Relaxed structures: I4/mmm In(101) on Fm-3m Xe(111)

7 cells of In(101) on 4 of Xe(111), with [12-1] along [10-1]; the film is strained by −1.1% and −1.7% in the plane and +2.4% along its normal. The learned potential PET-MAD placed the film on the substrate, for up to three pairs of terminations. DFT then relaxed up to 6 Å on each side of the interface, with the rest of the substrate held and the rest of the film rigid, and the same atoms of each slab alone.

The interface (In35Xe24), relaxed in r2SCAN+rVV10:
59
Lattice="8.6563 0 0 -4.3282 7.4966 0 0 0 46.08" pbc="T T F"
Xe 2.156 1.24 6.556
Xe 6.484 1.24 6.556
Xe -0.009 4.989 6.556
Xe 4.32 4.989 6.556
Xe -0.012 2.498 10.169
Xe 4.316 2.498 10.169
Xe -2.176 6.246 10.169
Xe 2.152 6.246 10.169
Xe 0 0 13.779
Xe 4.328 0 13.779
Xe -2.164 3.748 13.779
Xe 2.164 3.748 13.779
Xe 2.164 1.249 17.313
Xe 6.492 1.249 17.313
Xe 0 4.998 17.313
Xe 4.328 4.998 17.313
Xe 0.013 2.531 20.939
Xe 4.337 2.514 20.9
Xe -2.172 6.269 20.929
Xe 2.161 6.28 20.942
Xe -2.173 3.791 24.55
Xe 2.163 3.822 24.544
Xe 0.014 0.054 24.572
Xe 4.323 0.062 24.574
In 0.023 0.146 28.648
In 5.592 1.218 28.616
In 2.498 2.277 28.621
In -0.586 3.355 28.621
In 4.965 4.428 28.619
In 1.878 5.506 28.619
In -1.217 6.561 28.623
In 3.562 1.02 31.318
In 0.47 2.096 31.328
In 6.034 3.163 31.316
In 2.943 4.234 31.317
In -0.148 5.304 31.321
In -3.239 6.373 31.331
In 2.32 7.449 31.325
In 1.48 0.849 34.011
In 7.045 1.92 34.011
In 3.953 2.991 34.011
In 0.862 4.062 34.011
In -2.23 5.133 34.011
In 3.335 6.204 34.011
In 0.243 7.275 34.011
In 8.271 0.497 36.7
In 5.179 1.568 36.7
In 2.087 2.639 36.7
In -1.004 3.71 36.7
In 4.561 4.781 36.7
In 1.469 5.852 36.7
In -1.622 6.923 36.7
In 6.414 0.153 39.436
In 3.322 1.224 39.436
In 0.231 2.295 39.436
In 5.795 3.366 39.436
In 2.704 4.437 39.436
In -0.388 5.508 39.436
In -3.479 6.579 39.436

The strained slab of I4/mmm In(101) alone (In35), relaxed in r2SCAN+rVV10:
35
Lattice="8.6563 0 0 -4.3282 7.4966 0 0 0 24" pbc="T T F"
In 0.101 0.093 6.651
In 5.666 1.164 6.651
In 2.574 2.235 6.651
In -0.517 3.306 6.651
In 5.047 4.377 6.651
In 1.956 5.448 6.651
In -1.136 6.519 6.652
In 3.7 0.899 9.334
In 0.608 1.97 9.334
In 6.173 3.041 9.334
In 3.082 4.112 9.334
In -0.01 5.183 9.334
In -3.102 6.254 9.334
In 2.463 7.325 9.334
In 1.785 0.586 11.993
In 7.35 1.657 11.993
In 4.258 2.728 11.993
In 1.167 3.799 11.993
In -1.925 4.87 11.993
In 3.64 5.941 11.993
In 0.549 7.012 11.993
In -0.081 0.235 14.682
In 5.484 1.306 14.682
In 2.393 2.376 14.682
In -0.699 3.447 14.682
In 4.866 4.518 14.682
In 1.774 5.589 14.682
In -1.317 6.66 14.682
In 3.627 0.961 17.419
In 0.536 2.032 17.419
In 6.101 3.103 17.419
In 3.009 4.174 17.419
In -0.083 5.245 17.419
In -3.174 6.316 17.419
In 2.391 7.387 17.419
